Relaxed structures from a DFT study of HCOO adsorbed on Ir(111) precovered with 11.6 F per nm²

They can include metastable forms and reference structures, such as a clean host or a free molecule. Learned potentials proposed many of the starting structures, and made any amorphous part.

A slab (CF12HIr96O2), relaxed in rev-vdW-DF2 with the first 64 atoms held:
112
Lattice="10.9144 0 0 -5.4572 9.4522 0 0 0 27.5" pbc="T T F"
Ir 1.364 0.788 6
Ir 4.093 0.788 6
Ir 6.822 0.788 6
Ir 9.55 0.788 6
Ir 0 3.151 6
Ir 2.729 3.151 6
Ir 5.457 3.151 6
Ir 8.186 3.151 6
Ir -1.364 5.514 6
Ir 1.364 5.514 6
Ir 4.093 5.514 6
Ir 6.822 5.514 6
Ir -2.729 7.877 6
Ir 0 7.877 6
Ir 2.729 7.877 6
Ir 5.457 7.877 6
Ir 0 0 8.228
Ir 2.729 0 8.228
Ir 5.457 0 8.228
Ir 8.186 0 8.228
Ir -1.364 2.363 8.228
Ir 1.364 2.363 8.228
Ir 4.093 2.363 8.228
Ir 6.822 2.363 8.228
Ir -2.729 4.726 8.228
Ir 0 4.726 8.228
Ir 2.729 4.726 8.228
Ir 5.457 4.726 8.228
Ir -4.093 7.089 8.228
Ir -1.364 7.089 8.228
Ir 1.364 7.089 8.228
Ir 4.093 7.089 8.228
Ir 0 1.575 10.456
Ir 2.729 1.575 10.456
Ir 5.457 1.575 10.456
Ir 8.186 1.575 10.456
Ir -1.364 3.938 10.456
Ir 1.364 3.938 10.456
Ir 4.093 3.938 10.456
Ir 6.822 3.938 10.456
Ir -2.729 6.301 10.456
Ir 0 6.301 10.456
Ir 2.729 6.301 10.456
Ir 5.457 6.301 10.456
Ir -4.093 8.665 10.456
Ir -1.364 8.665 10.456
Ir 1.364 8.665 10.456
Ir 4.093 8.665 10.456
Ir 1.364 0.788 12.684
Ir 4.093 0.788 12.684
Ir 6.822 0.788 12.684
Ir 9.55 0.788 12.684
Ir 0 3.151 12.684
Ir 2.729 3.151 12.684
Ir 5.457 3.151 12.684
Ir 8.186 3.151 12.684
Ir -1.364 5.514 12.684
Ir 1.364 5.514 12.684
Ir 4.093 5.514 12.684
Ir 6.822 5.514 12.684
Ir -2.729 7.877 12.684
Ir 0 7.877 12.684
Ir 2.729 7.877 12.684
Ir 5.457 7.877 12.684
Ir 1.353 2.351 14.863
Ir 4.119 2.35 14.872
Ir 9.544 2.362 14.945
Ir 0 4.724 14.946
Ir 2.735 4.746 14.876
Ir -4.083 7.085 14.948
Ir 1.364 7.094 14.948
Ir 4.098 7.091 14.945
Ir 0.01 9.445 14.948
Ir 5.442 9.438 14.923
Ir -2.719 9.451 14.937
Ir 6.836 2.361 14.95
Ir -2.721 4.726 14.959
Ir 5.469 4.726 14.95
Ir -1.364 7.088 14.954
Ir 2.729 9.45 14.952
Ir 2.737 1.59 17.02
Ir 1.375 3.918 17.024
Ir 4.093 3.932 17.031
Ir 0.04 1.568 17.099
Ir 5.44 1.589 17.085
Ir 8.199 1.575 17.102
Ir -1.33 3.92 17.105
Ir 6.818 3.935 17.107
Ir -2.728 6.31 17.109
Ir 0.012 6.283 17.1
Ir 2.736 6.261 17.089
Ir 5.461 6.294 17.103
Ir -4.089 8.692 17.103
Ir -1.375 8.678 17.102
Ir 1.36 8.66 17.1
Ir 4.091 8.654 17.09
F 2.721 3.049 18.712
F 5.339 1.647 18.992
F 8.207 1.569 19
F -1.285 3.901 19.009
F 6.796 3.931 19.005
F 2.732 6.136 18.995
F -2.73 6.316 19.004
F 0.029 6.261 18.999
F 5.451 6.28 19.007
F 4.05 8.626 19.003
F -1.391 8.713 19.006
F 1.356 8.656 18.992
O 0.214 1.436 19.14
O -4.146 8.893 19.137
C 0.746 0.428 19.702
H 0.739 0.421 20.803

A slab (CF12HIr96O2), relaxed in rev-vdW-DF2 with the first 64 atoms held:
112
Lattice="10.9144 0 0 -5.4572 9.4522 0 0 0 27.5" pbc="T T F"
Ir 1.364 0.788 6
Ir 4.093 0.788 6
Ir 6.822 0.788 6
Ir 9.55 0.788 6
Ir 0 3.151 6
Ir 2.729 3.151 6
Ir 5.457 3.151 6
Ir 8.186 3.151 6
Ir -1.364 5.514 6
Ir 1.364 5.514 6
Ir 4.093 5.514 6
Ir 6.822 5.514 6
Ir -2.729 7.877 6
Ir 0 7.877 6
Ir 2.729 7.877 6
Ir 5.457 7.877 6
Ir 0 0 8.228
Ir 2.729 0 8.228
Ir 5.457 0 8.228
Ir 8.186 0 8.228
Ir -1.364 2.363 8.228
Ir 1.364 2.363 8.228
Ir 4.093 2.363 8.228
Ir 6.822 2.363 8.228
Ir -2.729 4.726 8.228
Ir 0 4.726 8.228
Ir 2.729 4.726 8.228
Ir 5.457 4.726 8.228
Ir -4.093 7.089 8.228
Ir -1.364 7.089 8.228
Ir 1.364 7.089 8.228
Ir 4.093 7.089 8.228
Ir 0 1.575 10.456
Ir 2.729 1.575 10.456
Ir 5.457 1.575 10.456
Ir 8.186 1.575 10.456
Ir -1.364 3.938 10.456
Ir 1.364 3.938 10.456
Ir 4.093 3.938 10.456
Ir 6.822 3.938 10.456
Ir -2.729 6.301 10.456
Ir 0 6.301 10.456
Ir 2.729 6.301 10.456
Ir 5.457 6.301 10.456
Ir -4.093 8.665 10.456
Ir -1.364 8.665 10.456
Ir 1.364 8.665 10.456
Ir 4.093 8.665 10.456
Ir 1.364 0.788 12.684
Ir 4.093 0.788 12.684
Ir 6.822 0.788 12.684
Ir 9.55 0.788 12.684
Ir 0 3.151 12.684
Ir 2.729 3.151 12.684
Ir 5.457 3.151 12.684
Ir 8.186 3.151 12.684
Ir -1.364 5.514 12.684
Ir 1.364 5.514 12.684
Ir 4.093 5.514 12.684
Ir 6.822 5.514 12.684
Ir -2.729 7.877 12.684
Ir 0 7.877 12.684
Ir 2.729 7.877 12.684
Ir 5.457 7.877 12.684
Ir 2.735 0.002 14.942
Ir 5.46 0.003 14.943
Ir 8.19 0.001 14.939
Ir 1.374 2.353 14.942
Ir 4.107 2.357 14.946
Ir 9.551 2.358 14.945
Ir 0.002 4.699 14.915
Ir 2.736 4.704 14.912
Ir 5.468 4.724 14.947
Ir -4.084 7.08 14.944
Ir -1.383 7.096 14.913
Ir 1.368 7.1 14.878
Ir 4.12 7.09 14.91
Ir 5.453 9.445 14.927
Ir 6.83 2.36 14.953
Ir -2.72 4.723 14.952
Ir 0.031 6.292 17.03
Ir 2.701 6.292 17.027
Ir 0.02 1.552 17.102
Ir 2.75 1.58 17.089
Ir 5.472 1.565 17.097
Ir 8.204 1.562 17.097
Ir -1.334 3.937 17.103
Ir 6.833 3.939 17.098
Ir 1.368 3.958 17.1
Ir 4.088 3.959 17.09
Ir -2.704 6.308 17.098
Ir 5.448 6.306 17.093
Ir -1.351 8.638 17.093
Ir 1.365 8.619 17.089
Ir 4.074 8.631 17.088
Ir -4.096 8.674 17.101
F 8.213 1.549 18.995
F 2.811 1.615 18.998
F 5.486 1.559 18.989
F -1.316 3.946 19.005
F 6.836 3.938 18.99
F 1.376 4.013 19.015
F 4.08 3.991 18.99
F -2.689 6.313 19
F 5.436 6.312 18.997
F 1.351 8.511 19
F -1.348 8.627 18.999
F 4.001 8.553 19.005
O 0.113 1.365 19.123
O -4.202 8.844 19.122
C 0.686 0.379 19.686
H 0.688 0.381 20.786

A slab (CF12HIr96O2), relaxed in rev-vdW-DF2 with the first 64 atoms held:
112
Lattice="10.9144 0 0 -5.4572 9.4522 0 0 0 27.5" pbc="T T F"
Ir 1.364 0.788 6
Ir 4.093 0.788 6
Ir 6.822 0.788 6
Ir 9.55 0.788 6
Ir 0 3.151 6
Ir 2.729 3.151 6
Ir 5.457 3.151 6
Ir 8.186 3.151 6
Ir -1.364 5.514 6
Ir 1.364 5.514 6
Ir 4.093 5.514 6
Ir 6.822 5.514 6
Ir -2.729 7.877 6
Ir 0 7.877 6
Ir 2.729 7.877 6
Ir 5.457 7.877 6
Ir 0 0 8.228
Ir 2.729 0 8.228
Ir 5.457 0 8.228
Ir 8.186 0 8.228
Ir -1.364 2.363 8.228
Ir 1.364 2.363 8.228
Ir 4.093 2.363 8.228
Ir 6.822 2.363 8.228
Ir -2.729 4.726 8.228
Ir 0 4.726 8.228
Ir 2.729 4.726 8.228
Ir 5.457 4.726 8.228
Ir -4.093 7.089 8.228
Ir -1.364 7.089 8.228
Ir 1.364 7.089 8.228
Ir 4.093 7.089 8.228
Ir 0 1.575 10.456
Ir 2.729 1.575 10.456
Ir 5.457 1.575 10.456
Ir 8.186 1.575 10.456
Ir -1.364 3.938 10.456
Ir 1.364 3.938 10.456
Ir 4.093 3.938 10.456
Ir 6.822 3.938 10.456
Ir -2.729 6.301 10.456
Ir 0 6.301 10.456
Ir 2.729 6.301 10.456
Ir 5.457 6.301 10.456
Ir -4.093 8.665 10.456
Ir -1.364 8.665 10.456
Ir 1.364 8.665 10.456
Ir 4.093 8.665 10.456
Ir 1.364 0.788 12.684
Ir 4.093 0.788 12.684
Ir 6.822 0.788 12.684
Ir 9.55 0.788 12.684
Ir 0 3.151 12.684
Ir 2.729 3.151 12.684
Ir 5.457 3.151 12.684
Ir 8.186 3.151 12.684
Ir -1.364 5.514 12.684
Ir 1.364 5.514 12.684
Ir 4.093 5.514 12.684
Ir 6.822 5.514 12.684
Ir -2.729 7.877 12.684
Ir 0 7.877 12.684
Ir 2.729 7.877 12.684
Ir 5.457 7.877 12.684
Ir -1.36 2.353 14.95
Ir 1.365 2.361 14.946
Ir 4.099 2.385 14.876
Ir -2.723 4.716 14.943
Ir 0.005 4.718 14.943
Ir 2.729 4.733 14.949
Ir 5.467 4.731 14.95
Ir -1.359 7.096 14.922
Ir 1.381 7.079 14.941
Ir 6.814 7.079 14.942
Ir -2.746 9.44 14.87
Ir 0.028 9.44 14.87
Ir 5.453 9.442 14.95
Ir 6.829 2.357 14.951
Ir 4.099 7.081 14.961
Ir 2.742 9.443 14.95
Ir 2.744 1.568 17.024
Ir 5.452 1.567 17.034
Ir -1.36 8.677 17.018
Ir 0.028 1.562 17.1
Ir 8.177 1.563 17.102
Ir -1.355 3.922 17.091
Ir 1.376 3.926 17.101
Ir 4.101 3.91 17.093
Ir 6.827 3.927 17.103
Ir -2.694 6.31 17.102
Ir -0.021 6.313 17.102
Ir 2.716 6.296 17.107
Ir 5.481 6.295 17.105
Ir -4.053 8.663 17.09
Ir 1.341 8.665 17.085
Ir 4.1 8.659 17.107
F 4.141 0.783 18.698
F 0.065 1.552 18.999
F 8.148 1.552 19
F 4.1 3.798 18.999
F -1.352 3.867 19.003
F 1.383 3.909 19.005
F 6.825 3.907 19.006
F 2.707 6.299 19.003
F 5.495 6.298 19.002
F -3.932 8.719 19.002
F 1.224 8.716 18.997
F 4.103 8.656 19
O -2.493 6.355 19.135
O -0.216 6.358 19.137
C -1.354 6.325 19.7
H -1.355 6.291 20.801

A slab (CF12HIr96O2), relaxed in rev-vdW-DF2 with the first 64 atoms held:
112
Lattice="10.9144 0 0 -5.4572 9.4522 0 0 0 27.5" pbc="T T F"
Ir 1.364 0.788 6
Ir 4.093 0.788 6
Ir 6.822 0.788 6
Ir 9.55 0.788 6
Ir 0 3.151 6
Ir 2.729 3.151 6
Ir 5.457 3.151 6
Ir 8.186 3.151 6
Ir -1.364 5.514 6
Ir 1.364 5.514 6
Ir 4.093 5.514 6
Ir 6.822 5.514 6
Ir -2.729 7.877 6
Ir 0 7.877 6
Ir 2.729 7.877 6
Ir 5.457 7.877 6
Ir 0 0 8.228
Ir 2.729 0 8.228
Ir 5.457 0 8.228
Ir 8.186 0 8.228
Ir -1.364 2.363 8.228
Ir 1.364 2.363 8.228
Ir 4.093 2.363 8.228
Ir 6.822 2.363 8.228
Ir -2.729 4.726 8.228
Ir 0 4.726 8.228
Ir 2.729 4.726 8.228
Ir 5.457 4.726 8.228
Ir -4.093 7.089 8.228
Ir -1.364 7.089 8.228
Ir 1.364 7.089 8.228
Ir 4.093 7.089 8.228
Ir 0 1.575 10.456
Ir 2.729 1.575 10.456
Ir 5.457 1.575 10.456
Ir 8.186 1.575 10.456
Ir -1.364 3.938 10.456
Ir 1.364 3.938 10.456
Ir 4.093 3.938 10.456
Ir 6.822 3.938 10.456
Ir -2.729 6.301 10.456
Ir 0 6.301 10.456
Ir 2.729 6.301 10.456
Ir 5.457 6.301 10.456
Ir -4.093 8.665 10.456
Ir -1.364 8.665 10.456
Ir 1.364 8.665 10.456
Ir 4.093 8.665 10.456
Ir 1.364 0.788 12.684
Ir 4.093 0.788 12.684
Ir 6.822 0.788 12.684
Ir 9.55 0.788 12.684
Ir 0 3.151 12.684
Ir 2.729 3.151 12.684
Ir 5.457 3.151 12.684
Ir 8.186 3.151 12.684
Ir -1.364 5.514 12.684
Ir 1.364 5.514 12.684
Ir 4.093 5.514 12.684
Ir 6.822 5.514 12.684
Ir -2.729 7.877 12.684
Ir 0 7.877 12.684
Ir 2.729 7.877 12.684
Ir 5.457 7.877 12.684
Ir 0.009 0.004 14.882
Ir 2.742 0.001 14.942
Ir 8.169 0.011 14.909
Ir -1.361 2.368 14.94
Ir 1.377 2.367 14.942
Ir 4.102 2.358 14.95
Ir 2.732 4.719 14.945
Ir 5.467 4.701 14.917
Ir -4.068 7.091 14.906
Ir 1.361 7.084 14.945
Ir 4.082 7.074 14.874
Ir 6.831 2.363 14.952
Ir -2.721 4.726 14.951
Ir 0.006 4.723 14.952
Ir -1.356 7.089 14.952
Ir 0.001 9.449 14.954
Ir 5.454 6.335 17.027
Ir 4.111 8.634 17.013
Ir 0.006 1.534 17.1
Ir 8.217 1.549 17.092
Ir 2.742 1.574 17.088
Ir 5.476 1.573 17.1
Ir -1.355 3.924 17.099
Ir 1.373 3.931 17.097
Ir 4.115 3.959 17.099
Ir 6.822 3.957 17.098
Ir -2.757 6.318 17.096
Ir 0.007 6.3 17.1
Ir 2.771 6.315 17.094
Ir -4.133 8.66 17.108
Ir -1.37 8.661 17.103
Ir 1.399 8.658 17.093
F 8.241 1.519 18.998
F 2.788 1.596 19
F 5.489 1.571 18.992
F -1.351 3.913 18.994
F 1.38 3.921 18.995
F 4.138 3.988 18.998
F 6.817 3.971 18.996
F -2.806 6.332 19.001
F 0.012 6.299 18.992
F 2.857 6.366 19.005
F -1.376 8.664 19
F 1.428 8.655 18.994
O 0.073 1.349 19.136
O -4.296 8.801 19.157
C 0.646 0.372 19.71
H 0.677 0.402 20.81

A slab (CF12HIr96O2), relaxed in rev-vdW-DF2 with the first 64 atoms held:
112
Lattice="10.9144 0 0 -5.4572 9.4522 0 0 0 27.5" pbc="T T F"
Ir 1.364 0.788 6
Ir 4.093 0.788 6
Ir 6.822 0.788 6
Ir 9.55 0.788 6
Ir 0 3.151 6
Ir 2.729 3.151 6
Ir 5.457 3.151 6
Ir 8.186 3.151 6
Ir -1.364 5.514 6
Ir 1.364 5.514 6
Ir 4.093 5.514 6
Ir 6.822 5.514 6
Ir -2.729 7.877 6
Ir 0 7.877 6
Ir 2.729 7.877 6
Ir 5.457 7.877 6
Ir 0 0 8.228
Ir 2.729 0 8.228
Ir 5.457 0 8.228
Ir 8.186 0 8.228
Ir -1.364 2.363 8.228
Ir 1.364 2.363 8.228
Ir 4.093 2.363 8.228
Ir 6.822 2.363 8.228
Ir -2.729 4.726 8.228
Ir 0 4.726 8.228
Ir 2.729 4.726 8.228
Ir 5.457 4.726 8.228
Ir -4.093 7.089 8.228
Ir -1.364 7.089 8.228
Ir 1.364 7.089 8.228
Ir 4.093 7.089 8.228
Ir 0 1.575 10.456
Ir 2.729 1.575 10.456
Ir 5.457 1.575 10.456
Ir 8.186 1.575 10.456
Ir -1.364 3.938 10.456
Ir 1.364 3.938 10.456
Ir 4.093 3.938 10.456
Ir 6.822 3.938 10.456
Ir -2.729 6.301 10.456
Ir 0 6.301 10.456
Ir 2.729 6.301 10.456
Ir 5.457 6.301 10.456
Ir -4.093 8.665 10.456
Ir -1.364 8.665 10.456
Ir 1.364 8.665 10.456
Ir 4.093 8.665 10.456
Ir 1.364 0.788 12.684
Ir 4.093 0.788 12.684
Ir 6.822 0.788 12.684
Ir 9.55 0.788 12.684
Ir 0 3.151 12.684
Ir 2.729 3.151 12.684
Ir 5.457 3.151 12.684
Ir 8.186 3.151 12.684
Ir -1.364 5.514 12.684
Ir 1.364 5.514 12.684
Ir 4.093 5.514 12.684
Ir 6.822 5.514 12.684
Ir -2.729 7.877 12.684
Ir 0 7.877 12.684
Ir 2.729 7.877 12.684
Ir 5.457 7.877 12.684
Ir -1.357 2.364 14.945
Ir 1.366 2.357 14.938
Ir 4.092 2.367 14.909
Ir 6.844 2.37 14.919
Ir 0.005 4.717 14.95
Ir 2.73 4.712 14.915
Ir 5.468 4.725 14.941
Ir -4.08 7.081 14.944
Ir -1.369 7.081 14.949
Ir 1.355 7.088 14.913
Ir 4.112 7.09 14.913
Ir -2.721 9.448 14.937
Ir 0 9.437 14.914
Ir 5.452 9.447 14.925
Ir 2.729 9.451 14.935
Ir -2.717 4.729 14.956
Ir 5.468 1.574 17.034
Ir 2.732 6.295 17.032
Ir 0.019 1.55 17.097
Ir 2.772 1.579 17.082
Ir 8.182 1.567 17.094
Ir -1.346 3.921 17.105
Ir 1.384 3.937 17.099
Ir 4.104 3.939 17.088
Ir 6.82 3.92 17.099
Ir -2.728 6.31 17.103
Ir 0.027 6.297 17.097
Ir 5.447 6.304 17.093
Ir 4.072 8.639 17.084
Ir -4.098 8.681 17.099
Ir -1.355 8.675 17.096
Ir 1.362 8.661 17.086
F 2.871 1.608 19.001
F 8.167 1.557 18.999
F -1.34 3.909 19
F 1.406 3.945 19.004
F 6.806 3.888 18.999
F 4.103 3.961 18.996
F -2.734 6.316 18.998
F 0.059 6.298 18.997
F 5.428 6.309 18.997
F 3.998 8.56 19.002
F -1.339 8.701 19.001
F 1.348 8.668 18.994
O 0.119 1.371 19.12
O -4.199 8.849 19.121
C 0.691 0.385 19.685
H 0.696 0.389 20.785
